Relaxed crystal structures

Zn2NI (Pnma), relaxed in r2SCAN:
{"group": "Pnma", "cell": {"a": 6.378, "b": 6.252, "c": 7.952}, "sites": [["Zn", "4a", 0, 0, 0], ["Zn", "4c", 0.1564, 0.25, 0.2992], ["N", "4c", 0.4434, 0.25, 0.3734], ["I", "4c", 0.4174, 0.25, 0.8827]]}
